Relaxed structures from a DFT study of Y on Mo's site beside a vacancy of S in free-standing monolayer 2H-MoS2

They can include metastable forms and reference structures, such as a clean host or a free molecule. Learned potentials proposed many of the starting structures, and made any amorphous part.

A slab (Mo35S71Y, charge -1), relaxed in HSE06:
107
Lattice="18.902 0 0 -9.451 16.3696 0 0 0 19" pbc="T T F"
S 0.001 2.049 7.837
S 3.18 1.807 7.943
S 15.722 1.807 7.942
S -1.632 4.677 7.882
S 1.632 4.678 7.882
S 6.319 1.828 8.015
S 9.451 1.831 8.036
S 12.583 1.828 8.014
S 4.746 4.563 8.012
S 7.882 4.559 8.045
S 11.019 4.559 8.044
S 14.156 4.563 8.011
S -3.171 7.315 8.008
S 3.171 7.315 8.008
S 0 7.354 7.965
S -4.718 9.995 8.045
S -1.577 10.026 8.018
S 1.576 10.026 8.018
S 4.718 9.996 8.045
S -3.127 12.718 8.03
S 0 12.733 8.025
S 3.127 12.718 8.03
S -7.735 15.346 8.021
S 7.735 15.346 8.02
S -4.643 15.428 8.01
S 4.643 15.428 8.009
S -1.55 15.456 8.02
S 1.55 15.455 8.02
S 6.311 7.284 8.051
S 9.451 7.281 8.064
S 12.591 7.284 8.051
S 7.879 10 8.072
S 11.023 10 8.072
S -6.254 12.673 8.052
S 6.254 12.673 8.052
S 9.451 12.733 8.088
Mo -1.555 2.877 9.347
Mo 1.555 2.877 9.347
Mo 4.711 2.732 9.532
Mo 14.191 2.732 9.53
Mo -3.149 5.488 9.534
Mo 0 5.5 9.456
Mo 3.149 5.489 9.535
Mo -1.576 8.203 9.549
Mo 1.576 8.203 9.549
Mo -6.216 16.346 9.53
Mo 6.216 16.347 9.529
Mo 6.34 0.002 9.563
Mo 9.451 0.003 9.577
Mo 12.562 0.002 9.562
Y 0 0.126 9.601
Mo 7.872 2.735 9.582
Mo 11.03 2.735 9.582
Mo 6.298 5.46 9.585
Mo 9.451 5.458 9.602
Mo 12.604 5.46 9.584
Mo -4.719 8.184 9.589
Mo 4.719 8.185 9.59
Mo 7.875 8.182 9.613
Mo 11.027 8.182 9.613
Mo -6.273 10.882 9.609
Mo -3.136 10.909 9.586
Mo 0 10.917 9.573
Mo 3.136 10.909 9.586
Mo 6.273 10.882 9.609
Mo 9.451 10.913 9.622
Mo -7.8 13.587 9.607
Mo -4.681 13.621 9.584
Mo -1.562 13.639 9.579
Mo 1.562 13.64 9.579
Mo 4.68 13.621 9.583
Mo 7.8 13.587 9.606
S 3.003 1.86 10.991
S 15.898 1.86 10.99
S -1.512 4.54 11.019
S 1.512 4.54 11.019
S 6.271 1.828 11.107
S 9.451 1.824 11.127
S 12.631 1.828 11.106
S 4.694 4.536 11.098
S 7.866 4.544 11.139
S 11.037 4.544 11.138
S 14.207 4.536 11.097
S -3.127 7.269 11.113
S 0 7.262 11.066
S 3.127 7.269 11.113
S 6.286 7.266 11.146
S 12.615 7.265 11.145
S -4.695 9.985 11.149
S -1.562 9.994 11.123
S 1.562 9.995 11.123
S 4.695 9.986 11.15
S -3.121 12.725 11.138
S 0 12.728 11.129
S 3.121 12.726 11.138
S 9.451 12.754 11.143
S -4.664 15.469 11.105
S -1.561 15.464 11.126
S 1.562 15.464 11.126
S 4.664 15.469 11.104
S 9.451 7.268 11.159
S 7.868 9.998 11.163
S 11.034 9.998 11.163
S -6.236 12.689 11.151
S 6.236 12.69 11.151
S -7.682 15.396 11.155
S 7.682 15.396 11.155

A slab (Mo35S71Y, charge -1, net moment 2 μB), relaxed in HSE06:
107
Lattice="18.902 0 0 -9.451 16.3696 0 0 0 19" pbc="T T F"
S -0.008 1.983 7.799
S -1.622 4.685 7.802
S 1.616 4.677 7.801
S 3.162 1.778 7.916
S 15.739 1.778 7.91
S 4.742 4.549 7.949
S 14.16 4.549 7.949
S -3.175 7.322 7.936
S 3.173 7.319 7.934
S -0.001 7.362 7.894
S -1.581 10.037 7.95
S 1.579 10.036 7.948
S 6.307 1.822 7.968
S 9.452 1.827 7.982
S 12.597 1.824 7.965
S 7.881 4.55 7.983
S 11.022 4.551 7.984
S 6.312 7.28 7.981
S 9.452 7.276 7.998
S 12.591 7.281 7.984
S -4.729 10.009 7.981
S 4.728 10.008 7.977
S 7.882 10.002 8.012
S 11.022 10.002 8.014
S -6.292 12.705 8.016
S -3.14 12.727 7.977
S -0.001 12.742 7.965
S 3.139 12.726 7.974
S 6.292 12.704 8.012
S 9.451 12.73 8.047
S -7.783 15.397 8.016
S -4.665 15.425 7.974
S 4.663 15.423 7.964
S 7.783 15.391 8.005
S -1.559 15.46 7.972
S 1.558 15.46 7.969
Mo -1.549 2.908 9.286
Mo 1.554 2.904 9.302
Mo -0.001 5.511 9.389
Mo 6.329 0.001 9.521
Mo 9.452 0.003 9.524
Mo 12.575 0 9.515
Mo 4.701 2.729 9.485
Mo 7.871 2.731 9.527
Mo 11.034 2.731 9.526
Mo 14.204 2.728 9.481
Mo -3.146 5.492 9.462
Mo 3.147 5.489 9.46
Mo 6.294 5.455 9.519
Mo 9.452 5.454 9.538
Mo 12.609 5.456 9.52
Mo -4.722 8.19 9.52
Mo -1.578 8.21 9.476
Mo 1.577 8.209 9.475
Mo 4.722 8.188 9.516
Mo 7.875 8.176 9.546
Mo 11.028 8.176 9.548
Mo -3.141 10.913 9.523
Mo 0 10.922 9.506
Mo 3.14 10.911 9.52
Mo 6.279 10.889 9.549
Mo -4.691 13.623 9.543
Mo -1.565 13.64 9.524
Mo 1.565 13.64 9.521
Mo 4.691 13.623 9.537
Mo -6.221 16.316 9.519
Mo 6.214 16.317 9.508
Mo -6.281 10.89 9.553
Mo 9.452 10.902 9.572
Mo -7.846 13.589 9.591
Mo 7.845 13.581 9.589
Y -0.016 0.128 9.719
S 15.932 1.854 10.944
S 2.99 1.849 10.952
S 4.686 4.544 11.034
S 14.218 4.54 11.033
S -1.513 4.565 10.959
S 1.512 4.566 10.964
S -3.128 7.276 11.039
S 0 7.276 10.994
S 3.128 7.275 11.036
S 6.268 1.832 11.059
S 9.453 1.824 11.073
S 12.64 1.829 11.055
S 7.863 4.545 11.076
S 11.04 4.544 11.076
S 6.283 7.264 11.075
S 9.451 7.263 11.093
S 12.619 7.264 11.078
S -4.699 9.987 11.085
S -1.563 9.997 11.054
S 1.564 9.996 11.052
S 4.698 9.986 11.082
S 7.862 9.985 11.103
S 11.039 9.985 11.105
S -6.251 12.688 11.109
S -3.122 12.719 11.084
S 0.001 12.726 11.069
S 3.123 12.719 11.08
S 6.248 12.686 11.105
S 9.448 12.714 11.126
S -4.656 15.454 11.079
S -1.56 15.462 11.074
S 1.564 15.462 11.071
S 4.659 15.454 11.075
S -7.668 15.378 11.198
S 7.661 15.37 11.201

A slab (Mo35S71Y, charge -1, net moment 4 μB), relaxed in HSE06:
107
Lattice="18.902 0 0 -9.451 16.3696 0 0 0 19" pbc="T T F"
S -1.613 4.702 7.786
S 1.613 4.703 7.786
S 3.223 1.755 7.878
S 6.328 1.813 7.947
S 12.573 1.813 7.947
S 15.679 1.755 7.877
S 0 1.962 7.859
S 4.753 4.553 7.927
S 14.149 4.553 7.926
S -3.176 7.332 7.919
S 0 7.349 7.898
S 3.176 7.332 7.92
S -1.578 10.031 7.946
S 1.578 10.031 7.946
S 9.451 1.82 7.963
S 7.886 4.551 7.962
S 11.015 4.551 7.962
S 6.316 7.289 7.966
S 9.451 7.284 7.982
S 12.586 7.289 7.966
S -4.73 10.015 7.972
S 4.729 10.015 7.973
S 7.883 10.013 8.006
S 11.019 10.013 8.006
S -6.294 12.711 8.016
S -3.137 12.721 7.972
S 0 12.733 7.961
S 3.137 12.721 7.972
S 6.294 12.711 8.016
S -7.79 15.406 8.035
S -4.657 15.415 7.966
S -1.555 15.449 7.96
S 1.555 15.449 7.96
S 4.657 15.415 7.966
S 7.79 15.406 8.035
S 9.451 12.745 8.055
Mo -1.665 2.883 9.259
Mo 1.665 2.883 9.259
Mo -3.158 5.501 9.435
Mo 0 5.501 9.391
Mo 3.158 5.501 9.436
Mo 4.73 2.72 9.465
Mo 7.878 2.73 9.508
Mo 11.023 2.73 9.508
Mo 14.172 2.72 9.464
Mo 6.302 5.459 9.497
Mo 9.451 5.457 9.518
Mo 12.599 5.459 9.497
Mo -4.725 8.192 9.505
Mo -1.579 8.206 9.472
Mo 1.579 8.205 9.472
Mo 4.725 8.192 9.506
Mo 7.876 8.182 9.534
Mo 11.025 8.182 9.534
Mo -6.281 10.892 9.547
Mo -3.139 10.909 9.518
Mo 0 10.916 9.505
Mo 3.139 10.909 9.518
Mo 6.281 10.892 9.547
Mo -4.684 13.618 9.539
Mo -1.563 13.634 9.518
Mo 1.563 13.634 9.518
Mo 4.684 13.619 9.539
Mo -6.202 16.313 9.515
Mo 6.202 16.314 9.515
Mo -3.112 16.366 9.508
Mo 0 16.368 9.512
Mo 3.112 16.366 9.508
Mo 9.451 10.909 9.571
Mo -7.84 13.593 9.6
Mo 7.84 13.593 9.6
Y 0 0.138 9.771
S -1.554 4.547 10.931
S 1.554 4.547 10.931
S 3.042 1.839 10.952
S 6.285 1.83 11.044
S 12.617 1.83 11.044
S 15.859 1.839 10.952
S 4.696 4.546 11.006
S 14.205 4.546 11.006
S -3.137 7.272 11.025
S 0 7.266 10.992
S 3.137 7.273 11.026
S 9.451 1.823 11.058
S 7.867 4.548 11.056
S 11.035 4.548 11.056
S 6.288 7.263 11.06
S 9.451 7.265 11.077
S 12.614 7.263 11.06
S -4.7 9.983 11.077
S -1.564 9.99 11.052
S 1.564 9.99 11.052
S 4.7 9.983 11.077
S 7.864 9.985 11.098
S 11.038 9.985 11.098
S -6.242 12.683 11.108
S -3.117 12.713 11.08
S 0 12.721 11.066
S 3.117 12.713 11.08
S 6.242 12.684 11.108
S 9.451 12.717 11.131
S -4.641 15.448 11.074
S 4.64 15.449 11.073
S -1.557 15.458 11.065
S 1.556 15.458 11.065
S -7.642 15.374 11.214
S 7.642 15.373 11.214

A slab (Mo35S71Y, charge -1), relaxed in HSE06:
107
Lattice="18.902 0 0 -9.451 16.3696 0 0 0 19" pbc="T T F"
S -0.001 1.994 7.807
S -1.618 4.691 7.813
S 1.617 4.69 7.814
S 3.178 1.773 7.914
S 15.723 1.773 7.914
S -3.175 7.325 7.948
S 3.173 7.324 7.948
S -0.001 7.359 7.913
S 6.313 1.821 7.975
S 9.45 1.826 7.992
S 12.588 1.821 7.975
S 4.743 4.553 7.958
S 7.881 4.552 7.993
S 11.019 4.552 7.993
S 14.157 4.553 7.957
S 6.312 7.284 7.995
S 9.45 7.279 8.01
S 12.589 7.284 7.995
S -4.727 10.008 7.993
S -1.579 10.034 7.966
S 1.578 10.033 7.966
S 4.726 10.008 7.994
S 7.88 10.005 8.026
S 11.02 10.006 8.026
S -6.285 12.701 8.025
S -3.136 12.723 7.989
S -0.001 12.738 7.98
S 3.134 12.723 7.99
S 6.284 12.7 8.026
S -7.772 15.389 8.025
S -4.655 15.421 7.981
S 4.654 15.421 7.981
S 7.769 15.39 8.026
S -1.556 15.456 7.982
S 1.555 15.456 7.982
S 9.451 12.737 8.059
Mo -1.576 2.897 9.297
Mo 1.574 2.897 9.297
Mo -0.001 5.508 9.406
Mo 6.334 0 9.529
Mo 9.45 0.003 9.536
Mo 12.567 0 9.529
Mo 4.707 2.727 9.49
Mo 7.871 2.732 9.536
Mo 11.029 2.732 9.536
Mo 14.194 2.727 9.49
Mo -3.151 5.494 9.471
Mo 3.149 5.493 9.471
Mo 6.295 5.457 9.529
Mo 9.45 5.456 9.548
Mo 12.605 5.457 9.529
Mo -4.723 8.19 9.532
Mo -1.579 8.208 9.493
Mo 1.577 8.208 9.493
Mo 4.721 8.19 9.533
Mo -3.14 10.91 9.537
Mo -0.001 10.919 9.523
Mo 3.138 10.91 9.538
Mo -1.564 13.639 9.537
Mo 1.563 13.638 9.537
Mo -6.211 16.317 9.522
Mo 6.209 16.317 9.523
Mo 7.874 8.179 9.56
Mo 11.026 8.179 9.56
Mo -6.279 10.89 9.565
Mo 6.278 10.889 9.566
Mo 9.451 10.907 9.585
Mo -7.835 13.59 9.598
Mo -4.686 13.62 9.552
Mo 4.684 13.621 9.553
Mo 7.835 13.589 9.599
Y -0.001 0.147 9.711
S 3 1.845 10.958
S 15.901 1.846 10.958
S 4.688 4.542 11.042
S 14.213 4.542 11.042
S -1.522 4.557 10.967
S 1.52 4.557 10.967
S -0.001 7.272 11.011
S 6.27 1.831 11.066
S 9.45 1.825 11.083
S 12.631 1.831 11.066
S 7.863 4.546 11.086
S 11.037 4.546 11.086
S -3.132 7.273 11.052
S 3.13 7.273 11.053
S 6.284 7.264 11.089
S 9.45 7.265 11.105
S 12.616 7.264 11.088
S -4.699 9.985 11.098
S -1.564 9.994 11.071
S 1.562 9.994 11.071
S 4.698 9.985 11.099
S 7.864 9.988 11.117
S 11.037 9.988 11.117
S -6.246 12.687 11.119
S -3.121 12.718 11.097
S -0.001 12.725 11.085
S 3.119 12.718 11.097
S 6.244 12.687 11.119
S 9.451 12.725 11.134
S -4.651 15.453 11.086
S -1.56 15.461 11.086
S 1.559 15.462 11.086
S 4.649 15.453 11.087
S -7.662 15.382 11.193
S 7.662 15.381 11.193

A slab (Mo35S71Y, charge -2, net moment 1 μB), relaxed in r2SCAN+rVV10:
107
Lattice="19.0338 0 0 -9.5169 16.4837 0 0 0 19" pbc="T T F"
S 0 2.021 7.812
S 3.192 1.819 7.94
S 15.843 1.817 7.942
S -1.63 4.686 7.87
S 1.632 4.684 7.87
S 0 7.395 7.948
S 6.355 1.837 8.007
S 9.518 1.84 8.026
S 12.68 1.837 8.008
S 4.772 4.589 7.996
S 7.935 4.585 8.029
S 11.1 4.584 8.03
S 14.263 4.588 7.998
S 6.352 7.333 8.029
S 9.517 7.329 8.042
S 12.683 7.332 8.029
S -3.188 7.362 7.987
S 3.189 7.362 7.986
S -4.751 10.07 8.022
S -1.587 10.096 7.997
S 1.587 10.096 7.997
S 4.751 10.071 8.022
S 7.933 10.073 8.047
S 11.101 10.073 8.048
S -6.31 12.779 8.031
S -3.153 12.812 8.013
S 0 12.825 8.008
S 3.153 12.812 8.014
S 6.309 12.779 8.032
S -7.81 15.474 7.984
S -4.695 15.542 7.998
S 4.694 15.541 8
S 7.808 15.473 7.987
S -1.567 15.565 8.009
S 1.567 15.565 8.01
S 9.517 12.825 8.065
Mo -1.556 2.878 9.361
Mo 1.559 2.877 9.362
Mo 14.298 2.749 9.533
Mo 4.737 2.75 9.531
Mo -3.164 5.524 9.524
Mo 0.001 5.532 9.453
Mo 3.164 5.524 9.523
Mo -1.585 8.26 9.536
Mo 1.586 8.26 9.536
Mo -6.274 16.467 9.532
Mo 6.273 16.463 9.533
Mo 9.517 0 9.574
Y 0.001 0.114 9.612
Mo 7.926 2.75 9.577
Mo 11.109 2.75 9.578
Mo 6.338 5.496 9.573
Mo 9.517 5.495 9.591
Mo 12.697 5.496 9.575
Mo -4.749 8.244 9.574
Mo 4.749 8.243 9.573
Mo 7.928 8.24 9.596
Mo 11.106 8.24 9.596
Mo -6.318 10.967 9.593
Mo -3.158 10.987 9.573
Mo 0 10.994 9.561
Mo 3.158 10.987 9.573
Mo 6.318 10.967 9.593
Mo 9.517 10.99 9.605
Mo -7.872 13.688 9.596
Mo -4.721 13.72 9.575
Mo -1.575 13.734 9.571
Mo 1.575 13.734 9.571
Mo 4.721 13.719 9.576
Mo 7.871 13.687 9.597
Mo -3.143 16.481 9.561
Mo 3.143 16.481 9.562
S 3.024 1.864 11.006
S 16.013 1.862 11.007
S -1.522 4.569 11.025
S 1.523 4.569 11.025
S 6.311 1.838 11.112
S 9.517 1.834 11.131
S 12.724 1.838 11.113
S 4.722 4.573 11.097
S 7.919 4.577 11.136
S 11.116 4.577 11.137
S 14.313 4.572 11.098
S -3.147 7.321 11.107
S 0 7.315 11.063
S 3.148 7.321 11.106
S 6.329 7.319 11.137
S 9.517 7.322 11.15
S 12.706 7.32 11.138
S -4.73 10.059 11.141
S -1.574 10.065 11.117
S 1.574 10.065 11.117
S 4.73 10.059 11.141
S -6.292 12.787 11.147
S -3.148 12.814 11.134
S 0 12.815 11.128
S 3.147 12.813 11.135
S 6.292 12.786 11.148
S 9.517 12.838 11.141
S -4.713 15.574 11.112
S -1.577 15.568 11.128
S 1.576 15.568 11.129
S 4.711 15.573 11.113
S 7.922 10.07 11.153
S 11.112 10.07 11.153
S -7.758 15.506 11.188
S 7.757 15.504 11.187

A slab (Mo35S71Y, charge -2, net moment 3 μB), relaxed in r2SCAN+rVV10:
107
Lattice="19.0338 0 0 -9.5169 16.4837 0 0 0 19" pbc="T T F"
S 0 1.999 7.846
S -1.623 4.704 7.821
S 1.624 4.702 7.821
S 3.256 1.798 7.874
S 15.778 1.796 7.875
S 4.782 4.591 7.942
S 14.252 4.59 7.943
S -3.19 7.372 7.935
S 0 7.381 7.917
S 3.19 7.372 7.935
S 6.378 1.828 7.956
S 9.517 1.833 7.974
S 12.656 1.827 7.957
S 7.941 4.586 7.973
S 11.094 4.585 7.974
S 6.356 7.341 7.976
S 9.517 7.338 7.991
S 12.678 7.341 7.977
S -4.753 10.077 7.979
S -1.585 10.092 7.957
S 1.585 10.092 7.957
S 4.753 10.077 7.979
S 7.936 10.087 8.004
S 11.097 10.087 8.004
S -6.309 12.788 7.997
S -3.15 12.809 7.973
S 0 12.817 7.968
S 3.151 12.809 7.974
S 6.308 12.788 7.998
S 9.517 12.851 8.043
S -7.826 15.492 7.989
S -4.691 15.537 7.964
S 4.69 15.537 7.966
S 7.825 15.492 7.991
S -1.563 15.556 7.964
S 1.564 15.556 7.965
Mo 1.684 2.85 9.299
Mo 17.35 2.852 9.298
Mo 0.001 5.521 9.421
Mo 4.769 2.741 9.484
Mo 14.265 2.74 9.485
Mo 7.935 2.751 9.526
Mo 11.099 2.751 9.527
Mo -3.174 5.534 9.464
Mo 3.174 5.534 9.464
Mo 6.348 5.501 9.517
Mo 9.517 5.5 9.536
Mo 12.687 5.5 9.518
Mo -4.753 8.247 9.525
Mo 4.753 8.247 9.525
Mo 7.93 8.248 9.547
Mo 11.104 8.248 9.547
Mo -1.587 8.257 9.496
Mo 1.587 8.257 9.496
Mo -3.156 10.985 9.532
Mo 0 10.989 9.523
Mo 3.156 10.985 9.533
Mo -4.713 13.716 9.539
Mo -1.572 13.729 9.531
Mo 1.572 13.729 9.531
Mo 4.713 13.716 9.541
Mo -6.256 16.471 9.507
Mo -3.13 16.477 9.519
Mo 0 16.479 9.528
Mo 3.13 16.477 9.52
Mo 6.257 16.469 9.509
Mo -6.32 10.97 9.552
Mo 6.32 10.97 9.553
Mo 9.517 11 9.568
Mo -7.854 13.7 9.575
Mo 7.854 13.7 9.575
Y 0.003 0.139 9.664
S 3.092 1.854 10.988
S 15.944 1.854 10.988
S -1.564 4.555 10.961
S 1.566 4.554 10.96
S 4.734 4.579 11.036
S 14.3 4.579 11.037
S 0 7.306 11.025
S 6.335 1.837 11.067
S 9.517 1.834 11.083
S 12.699 1.838 11.068
S 7.923 4.581 11.082
S 11.111 4.582 11.083
S -3.156 7.321 11.059
S 3.156 7.321 11.058
S 6.334 7.32 11.085
S 9.517 7.325 11.098
S 12.7 7.321 11.085
S -4.732 10.056 11.097
S -1.574 10.06 11.079
S 1.574 10.059 11.079
S 4.732 10.056 11.097
S 7.923 10.072 11.111
S 11.111 10.072 11.111
S -6.278 12.78 11.115
S -3.14 12.808 11.097
S 0 12.81 11.089
S 3.14 12.807 11.098
S 6.278 12.78 11.116
S 9.517 12.847 11.108
S -4.693 15.568 11.078
S -1.57 15.563 11.088
S 1.569 15.563 11.089
S 4.692 15.568 11.079
S -7.729 15.497 11.179
S 7.731 15.497 11.178

A slab (Mo35S71Y, charge -2, net moment 1 μB), relaxed in HSE06:
107
Lattice="18.902 0 0 -9.451 16.3696 0 0 0 19" pbc="T T F"
S 0 1.993 7.825
S 3.175 1.803 7.927
S 15.727 1.803 7.928
S -1.624 4.65 7.853
S 1.625 4.651 7.852
S 0 7.342 7.929
S 6.312 1.826 7.988
S 9.451 1.829 8.006
S 12.591 1.827 7.989
S 4.741 4.559 7.979
S 7.881 4.556 8.011
S 11.022 4.556 8.011
S 14.161 4.56 7.979
S -3.167 7.311 7.969
S 3.168 7.311 7.969
S 6.309 7.284 8.012
S 9.451 7.281 8.026
S 12.594 7.284 8.012
S -4.72 10.002 8.005
S -1.576 10.026 7.978
S 1.577 10.026 7.978
S 4.72 10.002 8.005
S 7.877 10.004 8.032
S 11.025 10.004 8.032
S -6.272 12.694 8.016
S -3.133 12.724 7.995
S 0 12.736 7.989
S 3.134 12.724 7.995
S 6.272 12.694 8.016
S -7.751 15.365 7.964
S -4.662 15.434 7.981
S 4.663 15.434 7.982
S 7.752 15.365 7.964
S -1.556 15.457 7.99
S 1.557 15.458 7.99
S 9.451 12.733 8.053
Mo -1.55 2.859 9.338
Mo 1.55 2.859 9.337
Mo 0 5.493 9.427
Mo 6.332 -0.001 9.534
Mo 9.451 0.001 9.545
Mo 12.571 -0.001 9.534
Mo 4.707 2.735 9.506
Mo 14.196 2.735 9.507
Mo -3.143 5.488 9.499
Mo 3.144 5.487 9.498
Mo 6.295 5.46 9.548
Mo 12.607 5.46 9.548
Mo -4.716 8.187 9.548
Mo -1.574 8.202 9.509
Mo 1.574 8.202 9.509
Mo 4.717 8.187 9.548
Mo -3.136 10.911 9.546
Mo 0 10.918 9.533
Mo 3.137 10.911 9.546
Mo -1.564 13.639 9.543
Mo 1.564 13.639 9.543
Mo -6.224 16.354 9.508
Mo 6.225 16.354 9.509
Y 0 0.073 9.609
Mo 7.872 2.734 9.55
Mo 11.031 2.734 9.55
Mo 9.451 5.458 9.565
Mo 7.873 8.183 9.572
Mo 11.029 8.183 9.572
Mo -6.273 10.892 9.569
Mo 6.274 10.892 9.569
Mo 9.451 10.91 9.583
Mo -7.822 13.587 9.577
Mo -4.689 13.625 9.55
Mo 4.69 13.625 9.55
Mo 7.823 13.587 9.577
S 3.012 1.851 10.976
S 15.89 1.852 10.977
S -1.513 4.54 10.993
S 1.514 4.54 10.993
S 0 7.262 11.028
S 6.27 1.826 11.076
S 9.451 1.822 11.095
S 12.633 1.826 11.077
S 4.691 4.543 11.064
S 7.865 4.546 11.102
S 11.038 4.546 11.102
S 14.211 4.544 11.065
S -3.125 7.272 11.073
S 3.125 7.272 11.072
S 6.284 7.27 11.104
S 9.451 7.272 11.117
S 12.618 7.27 11.104
S -4.696 9.991 11.108
S -1.562 9.995 11.081
S 1.563 9.995 11.081
S 4.697 9.99 11.107
S 7.865 10 11.122
S 11.038 10 11.121
S -6.249 12.699 11.117
S -3.125 12.725 11.1
S 0 12.726 11.091
S 3.126 12.725 11.1
S 6.249 12.699 11.117
S 9.451 12.743 11.112
S -4.676 15.466 11.078
S -1.564 15.46 11.092
S 1.565 15.46 11.093
S 4.677 15.466 11.078
S -7.687 15.393 11.175
S 7.688 15.392 11.175

A slab (Mo35S71Y, charge -2, net moment 3 μB), relaxed in HSE06:
107
Lattice="18.902 0 0 -9.451 16.3696 0 0 0 19" pbc="T T F"
S 0 1.987 7.847
S -1.613 4.673 7.832
S 1.613 4.673 7.831
S 3.241 1.784 7.884
S 15.662 1.784 7.885
S -3.167 7.322 7.946
S 0 7.328 7.931
S 3.168 7.322 7.946
S 6.337 1.814 7.966
S 9.451 1.819 7.985
S 12.565 1.814 7.967
S 4.751 4.561 7.953
S 7.887 4.554 7.983
S 11.016 4.554 7.984
S 14.152 4.56 7.954
S 6.313 7.291 7.987
S 9.451 7.288 8.002
S 12.59 7.291 7.988
S -4.719 10.006 7.991
S -1.573 10.021 7.97
S 1.574 10.022 7.97
S 4.719 10.007 7.99
S 7.882 10.017 8.015
S 11.021 10.017 8.015
S -6.259 12.695 8.007
S -3.127 12.719 7.985
S 0 12.728 7.981
S 3.128 12.72 7.985
S 6.259 12.695 8.007
S -7.761 15.374 7.991
S -4.656 15.429 7.975
S -1.552 15.447 7.976
S 1.552 15.447 7.976
S 4.657 15.429 7.976
S 7.762 15.374 7.993
S 9.451 12.762 8.055
Mo 1.68 2.832 9.302
Mo 17.222 2.832 9.302
Mo 0 5.481 9.426
Mo 4.741 2.723 9.486
Mo 7.882 2.732 9.528
Mo 11.021 2.732 9.529
Mo 14.161 2.723 9.486
Mo -3.152 5.498 9.467
Mo 3.153 5.498 9.466
Mo 6.306 5.463 9.519
Mo 9.451 5.462 9.538
Mo 12.597 5.463 9.52
Mo -4.72 8.189 9.528
Mo -1.576 8.199 9.501
Mo 1.577 8.199 9.5
Mo 4.721 8.189 9.528
Mo 7.876 8.191 9.55
Mo 11.027 8.191 9.55
Mo -3.134 10.908 9.537
Mo 0 10.912 9.527
Mo 3.134 10.908 9.536
Mo -4.678 13.619 9.543
Mo -1.56 13.634 9.535
Mo 1.561 13.634 9.535
Mo 4.679 13.619 9.544
Mo -6.21 16.36 9.509
Mo -3.106 16.363 9.522
Mo 0 16.364 9.532
Mo 3.107 16.363 9.523
Mo 6.211 16.359 9.51
Y 0.001 0.135 9.649
Mo -6.276 10.892 9.556
Mo 6.276 10.892 9.556
Mo 9.451 10.922 9.571
Mo -7.79 13.602 9.575
Mo 7.79 13.602 9.576
S 3.08 1.845 10.983
S 15.823 1.845 10.984
S -1.558 4.524 10.958
S 1.559 4.524 10.957
S 4.703 4.549 11.029
S 14.2 4.549 11.03
S 0 7.254 11.021
S 6.294 1.825 11.061
S 9.451 1.821 11.077
S 12.608 1.825 11.062
S 7.869 4.55 11.077
S 11.033 4.55 11.077
S -3.134 7.27 11.054
S 3.135 7.27 11.054
S 6.291 7.269 11.08
S 9.451 7.274 11.093
S 12.612 7.27 11.08
S -4.698 9.985 11.093
S -1.563 9.989 11.075
S 1.564 9.989 11.075
S 4.699 9.985 11.092
S 7.869 10.002 11.106
S 11.034 10.002 11.106
S -6.23 12.69 11.111
S -3.118 12.719 11.093
S 0 12.721 11.085
S 3.118 12.718 11.094
S 6.231 12.689 11.111
S 9.451 12.761 11.098
S -4.66 15.461 11.073
S -1.558 15.456 11.084
S 1.558 15.455 11.084
S 4.66 15.461 11.073
S -7.673 15.385 11.169
S 7.674 15.385 11.168

A slab (Mo35S71Y, charge -2, net moment 1 μB), relaxed in HSE06:
107
Lattice="18.902 0 0 -9.451 16.3696 0 0 0 19" pbc="T T F"
S 0.005 1.999 7.803
S -1.608 4.681 7.835
S 3.187 1.803 7.932
S 15.728 1.774 7.919
S 1.622 4.647 7.854
S 0.005 7.346 7.934
S 6.315 1.82 7.995
S 9.45 1.823 8.008
S 12.589 1.817 7.986
S 11.022 4.55 8.008
S 4.743 4.558 7.982
S 7.882 4.551 8.011
S 14.163 4.551 7.971
S -3.168 7.318 7.965
S 3.168 7.313 7.969
S 6.31 7.282 8.012
S 9.451 7.278 8.024
S 12.594 7.281 8.009
S -4.723 10.006 8.006
S -1.578 10.028 7.982
S 1.575 10.027 7.983
S 4.72 10.002 8.008
S 7.877 10.003 8.034
S 11.023 10.004 8.034
S -6.28 12.702 8.026
S -3.139 12.726 8.002
S -0.004 12.735 7.995
S 3.129 12.718 8
S 6.273 12.692 8.023
S -7.772 15.38 7.972
S -4.676 15.438 7.993
S 4.649 15.417 7.986
S 7.751 15.371 7.997
S -1.563 15.455 7.996
S 1.55 15.452 7.995
S 9.453 12.734 8.057
Mo -1.56 2.877 9.306
Mo 1.585 2.849 9.352
Mo 0.007 5.496 9.428
Mo 4.715 2.733 9.514
Mo 11.033 2.728 9.549
Mo 14.198 2.723 9.498
Mo -3.145 5.487 9.486
Mo 3.145 5.49 9.497
Mo 6.299 5.459 9.548
Mo 12.61 5.454 9.542
Mo -4.719 8.187 9.546
Mo -1.575 8.203 9.51
Mo 1.577 8.204 9.513
Mo 4.718 8.187 9.549
Mo -3.14 10.911 9.55
Mo -0.002 10.916 9.539
Mo 1.561 13.635 9.55
Mo 6.215 16.314 9.518
Mo -6.23 16.364 9.527
Mo -3.123 16.365 9.543
Mo 3.115 16.365 9.538
Y 0.025 0.114 9.638
Mo 7.875 2.731 9.553
Mo 9.453 5.455 9.563
Mo 7.875 8.181 9.572
Mo 11.03 8.179 9.571
Mo -6.278 10.893 9.572
Mo 3.135 10.908 9.552
Mo 6.274 10.889 9.573
Mo 9.45 10.908 9.587
Mo -7.833 13.592 9.587
Mo -4.695 13.628 9.558
Mo -1.567 13.638 9.55
Mo 4.683 13.616 9.558
Mo 7.826 13.585 9.587
Mo -0.003 16.368 9.55
S 15.905 1.835 10.961
S 3.033 1.854 10.993
S -1.516 4.538 10.98
S 1.524 4.543 10.995
S 0.001 7.264 11.031
S 6.277 1.825 11.083
S 9.454 1.82 11.098
S 12.637 1.825 11.076
S 4.694 4.548 11.065
S 7.868 4.545 11.102
S 11.042 4.543 11.099
S 14.217 4.534 11.054
S -3.128 7.268 11.067
S 3.128 7.272 11.074
S 6.287 7.268 11.104
S 9.453 7.268 11.116
S 12.619 7.263 11.101
S -4.701 9.988 11.108
S -1.566 9.993 11.085
S 1.561 9.993 11.087
S 4.698 9.986 11.111
S 7.865 9.994 11.124
S 11.037 9.994 11.123
S -6.255 12.7 11.12
S -3.13 12.724 11.106
S -0.004 12.724 11.098
S 3.12 12.717 11.108
S 6.248 12.691 11.124
S 9.453 12.736 11.122
S -4.683 15.465 11.091
S -1.567 15.458 11.1
S 1.56 15.458 11.098
S 4.659 15.451 11.089
S -7.697 15.391 11.197
S 7.681 15.386 11.175
